Relaxed structures from a DFT study of the reaction SiH2* → SiH* + H* (decomposition of an adsorbed fragment; the group's H moves to a surface Ge atom that is two bonds from its site) bridging the two atoms of one dimer (Ge and Ge) on otherwise clean Ge(001)-2×1, strained by +1.5% in its plane

They can include metastable forms and reference structures, such as a clean host or a free molecule. Learned potentials proposed many of the starting structures, and made any amorphous part.

A slab (Ge112H34Si), relaxed in r2SCAN+rVV10 with the first 64 atoms held:
147
Lattice="16.241 0 0 0 16.241 0 0 0 25" pbc="T T F"
H 2.03 0.848 6
H 6.09 0.848 6
H 10.151 0.848 6
H 14.211 0.848 6
H 2.03 3.212 6
H 6.09 3.212 6
H 10.151 3.212 6
H 14.211 3.212 6
H 2.03 4.908 6
H 6.09 4.908 6
H 10.151 4.908 6
H 14.211 4.908 6
H 2.03 7.272 6
H 6.09 7.272 6
H 10.151 7.272 6
H 14.211 7.272 6
H 2.03 8.969 6
H 6.09 8.969 6
H 10.151 8.969 6
H 14.211 8.969 6
H 2.03 11.333 6
H 6.09 11.333 6
H 10.151 11.333 6
H 14.211 11.333 6
H 2.03 13.029 6
H 6.09 13.029 6
H 10.151 13.029 6
H 14.211 13.029 6
H 2.03 15.393 6
H 6.09 15.393 6
H 10.151 15.393 6
H 14.211 15.393 6
Ge 2.03 2.03 6.987
Ge 6.09 2.03 6.987
Ge 10.151 2.03 6.987
Ge 14.211 2.03 6.987
Ge 2.03 6.09 6.987
Ge 6.09 6.09 6.987
Ge 10.151 6.09 6.987
Ge 14.211 6.09 6.987
Ge 2.03 10.151 6.987
Ge 6.09 10.151 6.987
Ge 10.151 10.151 6.987
Ge 14.211 10.151 6.987
Ge 2.03 14.211 6.987
Ge 6.09 14.211 6.987
Ge 10.151 14.211 6.987
Ge 14.211 14.211 6.987
Ge 0 2.03 8.387
Ge 4.06 2.03 8.387
Ge 8.12 2.03 8.387
Ge 12.181 2.03 8.387
Ge 0 6.09 8.387
Ge 4.06 6.09 8.387
Ge 8.12 6.09 8.387
Ge 12.181 6.09 8.387
Ge 0 10.151 8.387
Ge 4.06 10.151 8.387
Ge 8.12 10.151 8.387
Ge 12.181 10.151 8.387
Ge 0 14.211 8.387
Ge 4.06 14.211 8.387
Ge 8.12 14.211 8.387
Ge 12.181 14.211 8.387
Ge 4.125 0 9.777
Ge 8.109 0 9.784
Ge 12.245 0 9.779
Ge 16.227 0 9.785
Ge 4.075 4.06 9.783
Ge 8.06 4.057 9.777
Ge 12.193 4.055 9.776
Ge 16.18 4.059 9.776
Ge 4.13 8.12 9.783
Ge 8.109 8.121 9.788
Ge 12.22 8.12 9.785
Ge 16.227 8.121 9.786
Ge 4.076 12.181 9.783
Ge 8.059 12.185 9.776
Ge 12.193 12.186 9.776
Ge 16.18 12.182 9.776
Ge 2.067 0.001 11.079
Ge 10.189 0.001 11.085
Ge 1.995 4.06 11.08
Ge 10.121 4.053 11.074
Ge 2.068 8.121 11.081
Ge 10.173 8.121 11.113
Ge 1.995 12.181 11.08
Ge 10.121 12.188 11.073
Ge 6.118 0 11.275
Ge 14.236 0 11.279
Ge 6.064 4.063 11.274
Ge 14.182 4.051 11.265
Ge 6.124 8.121 11.288
Ge 14.224 8.121 11.266
Ge 6.064 12.178 11.274
Ge 14.181 12.191 11.266
Ge 10.112 6.067 12.445
Ge 10.112 10.176 12.447
Ge 10.144 14.211 12.448
Ge 2.028 2.03 12.452
Ge 10.143 2.031 12.451
Ge 2.03 6.091 12.452
Ge 2.031 10.152 12.454
Ge 2.028 14.212 12.45
Ge 6.083 2.031 12.719
Ge 14.208 2.03 12.729
Ge 6.1 6.081 12.736
Ge 14.227 6.085 12.706
Ge 6.101 10.16 12.734
Ge 14.226 10.157 12.706
Ge 6.084 14.21 12.72
Ge 14.208 14.211 12.731
Ge 3.962 1.907 14.041
Ge 12.078 1.882 14.045
Ge 0.095 2.153 14.043
Ge 8.207 2.15 14.038
Ge 0.099 5.961 14.045
Ge 8.236 5.965 14.035
Ge 12.076 6.078 13.986
Ge 3.968 6.215 14.04
Ge 3.969 10.026 14.039
Ge 12.076 10.163 13.988
Ge 0.099 10.276 14.045
Ge 8.235 10.275 14.035
Ge 0.096 14.085 14.042
Ge 8.209 14.089 14.036
Ge 3.96 14.335 14.04
Ge 12.076 14.359 14.043
Ge 0.995 -0.001 14.813
Ge 9.113 -0.001 14.808
Ge 11.12 3.988 14.845
Ge 3.064 4.063 14.812
Ge 0.995 8.119 14.816
Ge 3.064 12.179 14.812
Ge 11.119 12.254 14.846
Ge 8.772 8.12 15.106
Ge 11.349 8.121 15.136
Ge 3.396 0.001 15.627
Ge 11.512 0 15.638
Ge 0.662 4.056 15.632
Ge 8.729 4.052 15.63
Ge 3.401 8.121 15.626
Ge 0.662 12.182 15.631
Ge 8.728 12.188 15.631
Si 10.055 8.12 17.113
H 10.074 6.892 17.949
H 10.072 9.347 17.95

A slab (Ge112H34Si), relaxed in r2SCAN+rVV10 with the first 64 atoms held:
147
Lattice="16.241 0 0 0 16.241 0 0 0 25" pbc="T T F"
H 2.03 0.848 6
H 6.09 0.848 6
H 10.151 0.848 6
H 14.211 0.848 6
H 2.03 3.212 6
H 6.09 3.212 6
H 10.151 3.212 6
H 14.211 3.212 6
H 2.03 4.908 6
H 6.09 4.908 6
H 10.151 4.908 6
H 14.211 4.908 6
H 2.03 7.272 6
H 6.09 7.272 6
H 10.151 7.272 6
H 14.211 7.272 6
H 2.03 8.969 6
H 6.09 8.969 6
H 10.151 8.969 6
H 14.211 8.969 6
H 2.03 11.333 6
H 6.09 11.333 6
H 10.151 11.333 6
H 14.211 11.333 6
H 2.03 13.029 6
H 6.09 13.029 6
H 10.151 13.029 6
H 14.211 13.029 6
H 2.03 15.393 6
H 6.09 15.393 6
H 10.151 15.393 6
H 14.211 15.393 6
Ge 2.03 2.03 6.987
Ge 6.09 2.03 6.987
Ge 10.151 2.03 6.987
Ge 14.211 2.03 6.987
Ge 2.03 6.09 6.987
Ge 6.09 6.09 6.987
Ge 10.151 6.09 6.987
Ge 14.211 6.09 6.987
Ge 2.03 10.151 6.987
Ge 6.09 10.151 6.987
Ge 10.151 10.151 6.987
Ge 14.211 10.151 6.987
Ge 2.03 14.211 6.987
Ge 6.09 14.211 6.987
Ge 10.151 14.211 6.987
Ge 14.211 14.211 6.987
Ge 0 2.03 8.387
Ge 4.06 2.03 8.387
Ge 8.12 2.03 8.387
Ge 12.181 2.03 8.387
Ge 0 6.09 8.387
Ge 4.06 6.09 8.387
Ge 8.12 6.09 8.387
Ge 12.181 6.09 8.387
Ge 0 10.151 8.387
Ge 4.06 10.151 8.387
Ge 8.12 10.151 8.387
Ge 12.181 10.151 8.387
Ge 0 14.211 8.387
Ge 4.06 14.211 8.387
Ge 8.12 14.211 8.387
Ge 12.181 14.211 8.387
Ge 4.074 0 9.785
Ge 8.057 0 9.778
Ge 12.192 -0.001 9.784
Ge 16.176 0 9.777
Ge 4.121 4.059 9.776
Ge 8.107 4.055 9.775
Ge 12.242 4.056 9.776
Ge 16.226 4.06 9.783
Ge 4.074 8.12 9.786
Ge 8.08 8.12 9.785
Ge 12.192 8.12 9.788
Ge 16.172 8.121 9.783
Ge 4.121 12.182 9.776
Ge 8.108 12.186 9.776
Ge 12.241 12.184 9.777
Ge 16.226 12.182 9.783
Ge 1.993 0.001 11.079
Ge 10.112 0 11.085
Ge 2.066 4.062 11.08
Ge 10.179 4.053 11.071
Ge 1.993 8.121 11.082
Ge 10.128 8.12 11.113
Ge 2.066 12.183 11.08
Ge 10.179 12.189 11.073
Ge 6.065 -0.001 11.279
Ge 14.183 0 11.275
Ge 6.12 4.05 11.265
Ge 14.237 4.062 11.274
Ge 6.077 8.12 11.267
Ge 14.178 8.12 11.287
Ge 6.119 12.189 11.265
Ge 14.237 12.178 11.275
Ge 10.158 2.031 12.447
Ge 10.191 6.065 12.445
Ge 10.19 10.175 12.445
Ge 2.032 2.032 12.45
Ge 2.029 6.09 12.455
Ge 2.031 10.153 12.452
Ge 2.032 14.213 12.453
Ge 10.158 14.211 12.451
Ge 6.092 2.03 12.73
Ge 14.217 2.03 12.721
Ge 6.075 6.083 12.707
Ge 14.201 6.081 12.735
Ge 6.074 10.156 12.707
Ge 14.202 10.158 12.737
Ge 6.093 14.21 12.728
Ge 14.217 14.21 12.72
Ge 0.1 1.905 14.042
Ge 8.225 1.882 14.041
Ge 3.963 2.153 14.041
Ge 12.092 2.151 14.036
Ge 3.963 5.962 14.046
Ge 12.066 5.964 14.036
Ge 8.225 6.079 13.986
Ge 0.092 6.212 14.042
Ge 0.094 10.024 14.041
Ge 8.226 10.162 13.985
Ge 3.961 10.276 14.045
Ge 12.065 10.277 14.036
Ge 3.966 14.084 14.044
Ge 12.094 14.09 14.039
Ge 0.099 14.332 14.042
Ge 8.223 14.358 14.044
Ge 11.187 -0.001 14.808
Ge 9.184 3.989 14.844
Ge 0.995 4.06 14.815
Ge 3.065 8.118 14.813
Ge 0.996 12.176 14.814
Ge 9.182 12.252 14.846
Ge 3.066 16.238 14.811
Ge 8.947 8.121 15.137
Ge 11.527 8.12 15.105
Ge 8.788 0 15.636
Ge 3.399 4.055 15.632
Ge 11.574 4.052 15.633
Ge 0.663 8.118 15.627
Ge 3.399 12.181 15.633
Ge 11.573 12.188 15.633
Ge 0.665 16.239 15.627
Si 10.248 8.117 17.111
H 10.221 6.886 17.941
H 10.219 9.34 17.953

A slab (Ge112H36Si), relaxed in r2SCAN+rVV10 with the first 64 atoms held:
149
Lattice="16.241 0 0 0 16.241 0 0 0 25" pbc="T T F"
H 2.03 0.848 6
H 6.09 0.848 6
H 10.151 0.848 6
H 14.211 0.848 6
H 2.03 3.212 6
H 6.09 3.212 6
H 10.151 3.212 6
H 14.211 3.212 6
H 2.03 4.908 6
H 6.09 4.908 6
H 10.151 4.908 6
H 14.211 4.908 6
H 2.03 7.272 6
H 6.09 7.272 6
H 10.151 7.272 6
H 14.211 7.272 6
H 2.03 8.969 6
H 6.09 8.969 6
H 10.151 8.969 6
H 14.211 8.969 6
H 2.03 11.333 6
H 6.09 11.333 6
H 10.151 11.333 6
H 14.211 11.333 6
H 2.03 13.029 6
H 6.09 13.029 6
H 10.151 13.029 6
H 14.211 13.029 6
H 2.03 15.393 6
H 6.09 15.393 6
H 10.151 15.393 6
H 14.211 15.393 6
Ge 2.03 2.03 6.987
Ge 6.09 2.03 6.987
Ge 10.151 2.03 6.987
Ge 14.211 2.03 6.987
Ge 2.03 6.09 6.987
Ge 6.09 6.09 6.987
Ge 10.151 6.09 6.987
Ge 14.211 6.09 6.987
Ge 2.03 10.151 6.987
Ge 6.09 10.151 6.987
Ge 10.151 10.151 6.987
Ge 14.211 10.151 6.987
Ge 2.03 14.211 6.987
Ge 6.09 14.211 6.987
Ge 10.151 14.211 6.987
Ge 14.211 14.211 6.987
Ge 0 2.03 8.387
Ge 4.06 2.03 8.387
Ge 8.12 2.03 8.387
Ge 12.181 2.03 8.387
Ge 0 6.09 8.387
Ge 4.06 6.09 8.387
Ge 8.12 6.09 8.387
Ge 12.181 6.09 8.387
Ge 0 10.151 8.387
Ge 4.06 10.151 8.387
Ge 8.12 10.151 8.387
Ge 12.181 10.151 8.387
Ge 0 14.211 8.387
Ge 4.06 14.211 8.387
Ge 8.12 14.211 8.387
Ge 12.181 14.211 8.387
Ge 4.079 0 9.787
Ge 8.062 -0.001 9.78
Ge 16.181 -0.001 9.776
Ge 4.122 4.059 9.777
Ge 8.1 4.056 9.773
Ge 12.229 4.058 9.775
Ge 16.226 4.06 9.784
Ge 4.079 8.12 9.788
Ge 8.082 8.121 9.786
Ge 12.193 8.123 9.784
Ge 16.176 8.122 9.781
Ge 4.12 12.182 9.775
Ge 8.107 12.187 9.776
Ge 12.239 12.184 9.778
Ge 16.224 12.181 9.786
Ge 12.195 16.237 9.78
Ge 1.996 0 11.08
Ge 10.123 0.001 11.083
Ge 2.066 4.059 11.082
Ge 10.167 4.053 11.071
Ge 1.995 8.12 11.082
Ge 10.135 8.12 11.108
Ge 2.065 12.181 11.08
Ge 10.178 12.188 11.076
Ge 6.071 0.007 11.284
Ge 6.117 4.049 11.27
Ge 14.227 4.063 11.265
Ge 6.08 8.115 11.273
Ge 14.18 8.127 11.28
Ge 6.117 12.19 11.265
Ge 14.232 12.177 11.279
Ge 14.185 16.235 11.268
Ge 10.116 2.025 12.426
Ge 10.152 6.074 12.43
Ge 10.185 10.172 12.445
Ge 2.032 2.028 12.453
Ge 2.03 6.089 12.456
Ge 2.029 10.151 12.453
Ge 2.031 14.211 12.452
Ge 10.152 14.212 12.455
Ge 6.11 2.031 12.743
Ge 14.224 2.028 12.706
Ge 6.087 6.081 12.717
Ge 14.213 6.085 12.718
Ge 6.074 10.158 12.706
Ge 14.198 10.156 12.742
Ge 6.088 14.212 12.727
Ge 14.216 14.21 12.724
Ge 0.098 1.903 14.045
Ge 8.259 1.938 14.032
Ge 12.073 2.048 13.974
Ge 3.97 2.158 14.04
Ge 3.966 5.964 14.044
Ge 8.245 6.049 13.974
Ge 12.056 6.061 13.977
Ge 0.094 6.215 14.045
Ge 0.093 10.025 14.042
Ge 8.221 10.162 13.987
Ge 3.961 10.278 14.045
Ge 12.055 10.278 14.039
Ge 3.963 14.089 14.043
Ge 12.091 14.071 14.048
Ge 0.099 14.333 14.043
Ge 8.214 14.362 14.05
Ge 3.067 0.005 14.814
Ge 0.995 4.06 14.814
Ge 3.068 8.12 14.814
Ge 0.996 12.177 14.814
Ge 11.126 16.189 14.823
Ge 9.174 12.253 14.851
Ge 8.892 8.108 15.143
Ge 11.479 8.146 15.132
Ge 8.867 4.016 15.219
Ge 11.367 4.049 15.232
Ge 8.742 0.028 15.626
Ge 3.396 4.059 15.629
Ge 0.664 8.121 15.63
Ge 3.398 12.185 15.631
Ge 11.566 12.177 15.642
Ge 0.663 16.238 15.631
H 11.911 4.026 16.672
H 8.387 4.057 16.681
Si 10.185 8.087 17.122
H 10.175 6.827 17.909
H 10.17 9.282 18.004

A slab (Ge112H34Si), relaxed in r2SCAN+rVV10 with the first 64 atoms held:
147
Lattice="16.241 0 0 0 16.241 0 0 0 25" pbc="T T F"
H 2.03 0.848 6
H 6.09 0.848 6
H 10.151 0.848 6
H 14.211 0.848 6
H 2.03 3.212 6
H 6.09 3.212 6
H 10.151 3.212 6
H 14.211 3.212 6
H 2.03 4.908 6
H 6.09 4.908 6
H 10.151 4.908 6
H 14.211 4.908 6
H 2.03 7.272 6
H 6.09 7.272 6
H 10.151 7.272 6
H 14.211 7.272 6
H 2.03 8.969 6
H 6.09 8.969 6
H 10.151 8.969 6
H 14.211 8.969 6
H 2.03 11.333 6
H 6.09 11.333 6
H 10.151 11.333 6
H 14.211 11.333 6
H 2.03 13.029 6
H 6.09 13.029 6
H 10.151 13.029 6
H 14.211 13.029 6
H 2.03 15.393 6
H 6.09 15.393 6
H 10.151 15.393 6
H 14.211 15.393 6
Ge 2.03 2.03 6.987
Ge 6.09 2.03 6.987
Ge 10.151 2.03 6.987
Ge 14.211 2.03 6.987
Ge 2.03 6.09 6.987
Ge 6.09 6.09 6.987
Ge 10.151 6.09 6.987
Ge 14.211 6.09 6.987
Ge 2.03 10.151 6.987
Ge 6.09 10.151 6.987
Ge 10.151 10.151 6.987
Ge 14.211 10.151 6.987
Ge 2.03 14.211 6.987
Ge 6.09 14.211 6.987
Ge 10.151 14.211 6.987
Ge 14.211 14.211 6.987
Ge 0 2.03 8.387
Ge 4.06 2.03 8.387
Ge 8.12 2.03 8.387
Ge 12.181 2.03 8.387
Ge 0 6.09 8.387
Ge 4.06 6.09 8.387
Ge 8.12 6.09 8.387
Ge 12.181 6.09 8.387
Ge 0 10.151 8.387
Ge 4.06 10.151 8.387
Ge 8.12 10.151 8.387
Ge 12.181 10.151 8.387
Ge 0 14.211 8.387
Ge 4.06 14.211 8.387
Ge 8.12 14.211 8.387
Ge 12.181 14.211 8.387
Ge 4.079 0 9.786
Ge 8.063 0 9.782
Ge 16.179 0 9.776
Ge 4.122 4.058 9.776
Ge 8.103 4.059 9.779
Ge 12.229 4.06 9.78
Ge 16.226 4.06 9.783
Ge 4.076 8.12 9.783
Ge 8.077 8.12 9.784
Ge 12.197 8.122 9.782
Ge 16.18 8.122 9.776
Ge 4.119 12.184 9.772
Ge 8.108 12.181 9.783
Ge 12.236 12.178 9.784
Ge 16.226 12.183 9.782
Ge 12.194 16.238 9.782
Ge 1.995 0 11.078
Ge 2.066 4.06 11.079
Ge 10.171 4.051 11.088
Ge 1.996 8.121 11.079
Ge 10.136 8.116 11.102
Ge 2.065 12.182 11.078
Ge 10.177 12.17 11.098
Ge 10.124 16.239 11.087
Ge 6.068 0.006 11.282
Ge 6.114 4.049 11.271
Ge 14.23 4.062 11.265
Ge 6.072 8.118 11.267
Ge 14.187 8.133 11.271
Ge 6.112 12.193 11.261
Ge 14.237 12.187 11.272
Ge 14.184 16.239 11.269
Ge 10.105 2.025 12.447
Ge 2.03 10.152 12.448
Ge 2.029 2.029 12.45
Ge 2.029 6.09 12.452
Ge 10.137 6.082 12.451
Ge 10.185 10.132 12.482
Ge 2.03 14.211 12.451
Ge 10.152 14.207 12.461
Ge 6.105 2.028 12.741
Ge 14.219 2.031 12.711
Ge 6.081 6.087 12.708
Ge 14.218 6.091 12.705
Ge 6.067 10.161 12.693
Ge 14.21 10.166 12.723
Ge 6.09 14.212 12.726
Ge 14.212 14.215 12.724
Ge 0.096 1.905 14.04
Ge 8.24 1.939 14.043
Ge 12.079 2.081 14.001
Ge 3.966 2.158 14.036
Ge 3.964 5.965 14.039
Ge 8.217 6.066 13.989
Ge 12.08 6.081 13.984
Ge 0.092 6.218 14.037
Ge 0.095 10.031 14.032
Ge 8.186 10.13 14.004
Ge 3.96 10.282 14.038
Ge 12.094 10.266 14.046
Ge 3.963 14.09 14.04
Ge 12.09 14.075 14.048
Ge 0.096 14.337 14.039
Ge 8.214 14.352 14.051
Ge 3.064 0.006 14.81
Ge 0.991 4.063 14.808
Ge 3.066 8.123 14.806
Ge 0.996 12.183 14.809
Ge 9.163 12.228 14.836
Ge 11.141 16.207 14.815
Ge 8.849 4.026 15.214
Ge 11.583 8.144 15.193
Ge 11.376 4.085 15.29
Ge 8.777 8.094 15.257
Ge 0.661 0 15.627
Ge 8.753 0.022 15.623
Ge 3.393 4.06 15.624
Ge 0.661 8.126 15.622
Ge 3.398 12.186 15.628
Ge 11.552 12.171 15.632
H 8.347 4.069 16.668
Si 10.214 8.114 17.149
H 10.187 9.632 17.252

A slab (Ge112H34Si), relaxed in r2SCAN+rVV10 with the first 64 atoms held:
147
Lattice="16.241 0 0 0 16.241 0 0 0 25" pbc="T T F"
H 2.03 0.848 6
H 6.09 0.848 6
H 10.151 0.848 6
H 14.211 0.848 6
H 2.03 3.212 6
H 6.09 3.212 6
H 10.151 3.212 6
H 14.211 3.212 6
H 2.03 4.908 6
H 6.09 4.908 6
H 10.151 4.908 6
H 14.211 4.908 6
H 2.03 7.272 6
H 6.09 7.272 6
H 10.151 7.272 6
H 14.211 7.272 6
H 2.03 8.969 6
H 6.09 8.969 6
H 10.151 8.969 6
H 14.211 8.969 6
H 2.03 11.333 6
H 6.09 11.333 6
H 10.151 11.333 6
H 14.211 11.333 6
H 2.03 13.029 6
H 6.09 13.029 6
H 10.151 13.029 6
H 14.211 13.029 6
H 2.03 15.393 6
H 6.09 15.393 6
H 10.151 15.393 6
H 14.211 15.393 6
Ge 2.03 2.03 6.987
Ge 6.09 2.03 6.987
Ge 10.151 2.03 6.987
Ge 14.211 2.03 6.987
Ge 2.03 6.09 6.987
Ge 6.09 6.09 6.987
Ge 10.151 6.09 6.987
Ge 14.211 6.09 6.987
Ge 2.03 10.151 6.987
Ge 6.09 10.151 6.987
Ge 10.151 10.151 6.987
Ge 14.211 10.151 6.987
Ge 2.03 14.211 6.987
Ge 6.09 14.211 6.987
Ge 10.151 14.211 6.987
Ge 14.211 14.211 6.987
Ge 0 2.03 8.387
Ge 4.06 2.03 8.387
Ge 8.12 2.03 8.387
Ge 12.181 2.03 8.387
Ge 0 6.09 8.387
Ge 4.06 6.09 8.387
Ge 8.12 6.09 8.387
Ge 12.181 6.09 8.387
Ge 0 10.151 8.387
Ge 4.06 10.151 8.387
Ge 8.12 10.151 8.387
Ge 12.181 10.151 8.387
Ge 0 14.211 8.387
Ge 4.06 14.211 8.387
Ge 8.12 14.211 8.387
Ge 12.181 14.211 8.387
Ge 4.078 0.002 9.789
Ge 8.061 0.001 9.785
Ge 16.174 0.002 9.779
Ge 4.122 4.057 9.774
Ge 8.109 4.06 9.787
Ge 12.235 4.063 9.785
Ge 16.228 4.058 9.782
Ge 4.072 8.119 9.779
Ge 8.07 8.121 9.779
Ge 12.205 8.123 9.777
Ge 16.18 8.121 9.775
Ge 4.112 12.187 9.766
Ge 8.106 12.173 9.79
Ge 12.234 12.172 9.791
Ge 16.231 12.186 9.774
Ge 12.191 16.238 9.786
Ge 1.991 0.004 11.078
Ge 10.119 0.001 11.09
Ge 10.179 4.032 11.103
Ge 2.067 4.059 11.078
Ge 1.995 8.118 11.079
Ge 10.137 8.097 11.078
Ge 2.062 12.187 11.077
Ge 10.175 12.167 11.122
Ge 6.068 0.018 11.287
Ge 14.18 0.015 11.276
Ge 6.111 4.042 11.266
Ge 14.24 4.054 11.266
Ge 6.068 8.115 11.26
Ge 14.189 8.122 11.271
Ge 6.1 12.209 11.252
Ge 14.245 12.205 11.261
Ge 10.162 6.094 12.448
Ge 2.028 10.153 12.44
Ge 2.028 2.032 12.455
Ge 10.12 2.009 12.48
Ge 2.027 6.089 12.452
Ge 10.175 10.084 12.492
Ge 2.029 14.215 12.451
Ge 10.153 14.208 12.47
Ge 14.184 2.038 12.736
Ge 6.073 6.079 12.694
Ge 14.204 6.082 12.704
Ge 6.032 10.172 12.662
Ge 14.245 10.178 12.689
Ge 6.085 14.223 12.725
Ge 14.212 14.227 12.719
Ge 6.119 2.037 12.757
Ge 0.084 1.911 14.034
Ge 3.97 2.165 14.038
Ge 12.078 5.928 14.007
Ge 3.965 5.96 14.039
Ge 8.215 5.989 13.963
Ge 0.084 6.213 14.029
Ge 0.104 10.037 14.029
Ge 8.137 10.182 13.977
Ge 3.949 10.286 14.035
Ge 12.142 10.307 14.016
Ge 3.96 14.099 14.04
Ge 12.09 14.13 14.041
Ge 0.092 14.348 14.039
Ge 8.254 1.987 14.066
Ge 12.064 2.204 14.066
Ge 8.204 14.394 14.056
Ge 3.062 0.016 14.811
Ge 11.169 0.046 14.802
Ge 0.987 4.062 14.809
Ge 3.066 8.119 14.797
Ge 0.995 12.196 14.807
Ge 9.162 12.271 14.814
Ge 11.679 8.113 15.03
Ge 8.705 8.088 15.127
Ge 8.976 4.033 15.266
Ge 0.659 0.011 15.624
Ge 8.78 0.051 15.617
Ge 3.39 4.061 15.629
Ge 0.66 8.123 15.611
Ge 3.397 12.193 15.626
Ge 11.55 12.205 15.597
Ge 11.526 4.098 15.685
H 8.256 4.104 16.631
Si 10.23 8.359 16.868
H 10.177 9.871 16.932

A slab (Ge112H34Si), relaxed in r2SCAN+rVV10 with the first 64 atoms held:
147
Lattice="16.241 0 0 0 16.241 0 0 0 25" pbc="T T F"
H 2.03 0.848 6
H 6.09 0.848 6
H 10.151 0.848 6
H 14.211 0.848 6
H 2.03 3.212 6
H 6.09 3.212 6
H 10.151 3.212 6
H 14.211 3.212 6
H 2.03 4.908 6
H 6.09 4.908 6
H 10.151 4.908 6
H 14.211 4.908 6
H 2.03 7.272 6
H 6.09 7.272 6
H 10.151 7.272 6
H 14.211 7.272 6
H 2.03 8.969 6
H 6.09 8.969 6
H 10.151 8.969 6
H 14.211 8.969 6
H 2.03 11.333 6
H 6.09 11.333 6
H 10.151 11.333 6
H 14.211 11.333 6
H 2.03 13.029 6
H 6.09 13.029 6
H 10.151 13.029 6
H 14.211 13.029 6
H 2.03 15.393 6
H 6.09 15.393 6
H 10.151 15.393 6
H 14.211 15.393 6
Ge 2.03 2.03 6.987
Ge 6.09 2.03 6.987
Ge 10.151 2.03 6.987
Ge 14.211 2.03 6.987
Ge 2.03 6.09 6.987
Ge 6.09 6.09 6.987
Ge 10.151 6.09 6.987
Ge 14.211 6.09 6.987
Ge 2.03 10.151 6.987
Ge 6.09 10.151 6.987
Ge 10.151 10.151 6.987
Ge 14.211 10.151 6.987
Ge 2.03 14.211 6.987
Ge 6.09 14.211 6.987
Ge 10.151 14.211 6.987
Ge 14.211 14.211 6.987
Ge 0 2.03 8.387
Ge 4.06 2.03 8.387
Ge 8.12 2.03 8.387
Ge 12.181 2.03 8.387
Ge 0 6.09 8.387
Ge 4.06 6.09 8.387
Ge 8.12 6.09 8.387
Ge 12.181 6.09 8.387
Ge 0 10.151 8.387
Ge 4.06 10.151 8.387
Ge 8.12 10.151 8.387
Ge 12.181 10.151 8.387
Ge 0 14.211 8.387
Ge 4.06 14.211 8.387
Ge 8.12 14.211 8.387
Ge 12.181 14.211 8.387
Ge 4.083 0.002 9.791
Ge 8.061 0.001 9.787
Ge 16.179 0 9.776
Ge 4.123 4.056 9.773
Ge 8.101 4.062 9.786
Ge 12.228 4.065 9.783
Ge 16.231 4.058 9.782
Ge 4.075 8.119 9.78
Ge 8.069 8.121 9.78
Ge 12.203 8.123 9.777
Ge 16.182 8.122 9.773
Ge 4.11 12.186 9.765
Ge 8.105 12.174 9.79
Ge 12.233 12.172 9.791
Ge 16.229 12.185 9.776
Ge 12.188 16.239 9.787
Ge 1.995 0.004 11.077
Ge 10.117 0.008 11.097
Ge 10.172 4.041 11.098
Ge 2.07 4.059 11.079
Ge 1.997 8.119 11.078
Ge 10.134 8.103 11.082
Ge 2.061 12.187 11.078
Ge 10.175 12.169 11.123
Ge 6.073 0.025 11.294
Ge 14.184 0.005 11.267
Ge 6.107 4.04 11.27
Ge 14.235 4.054 11.258
Ge 6.069 8.109 11.265
Ge 14.19 8.127 11.267
Ge 6.098 12.21 11.25
Ge 14.242 12.201 11.264
Ge 2.026 10.153 12.44
Ge 2.033 2.03 12.456
Ge 10.099 2.025 12.476
Ge 2.03 6.091 12.452
Ge 10.14 6.099 12.45
Ge 10.168 10.09 12.495
Ge 2.029 14.215 12.45
Ge 10.146 14.211 12.473
Ge 14.209 2.032 12.716
Ge 6.091 6.074 12.701
Ge 14.226 6.081 12.694
Ge 6.029 10.173 12.658
Ge 14.241 10.174 12.696
Ge 6.082 14.223 12.724
Ge 14.212 14.224 12.722
Ge 6.145 2.039 12.772
Ge 0.092 1.907 14.039
Ge 12.073 2.096 14.014
Ge 3.981 2.164 14.034
Ge 8.215 5.891 13.998
Ge 3.974 5.958 14.033
Ge 12.087 6.001 13.97
Ge 0.095 6.211 14.035
Ge 0.104 10.033 14.031
Ge 8.125 10.177 13.983
Ge 3.948 10.284 14.033
Ge 12.133 10.294 14.02
Ge 3.958 14.099 14.04
Ge 12.089 14.102 14.047
Ge 0.095 14.345 14.04
Ge 8.271 2.089 14.111
Ge 8.198 14.387 14.059
Ge 3.067 0.018 14.811
Ge 0.996 4.058 14.811
Ge 3.072 8.114 14.796
Ge 0.995 12.191 14.807
Ge 9.156 12.261 14.82
Ge 11.125 16.23 14.82
Ge 8.672 8.049 15.081
Ge 11.66 8.129 15.085
Ge 11.26 4.066 15.285
Ge 0.663 0.006 15.627
Ge 8.748 0.071 15.595
Ge 3.399 4.06 15.625
Ge 0.666 8.122 15.616
Ge 3.397 12.191 15.625
Ge 11.545 12.186 15.606
Ge 8.715 4.055 15.665
H 12.033 4.082 16.623
Si 10.154 8.353 16.865
H 10.129 9.866 16.923
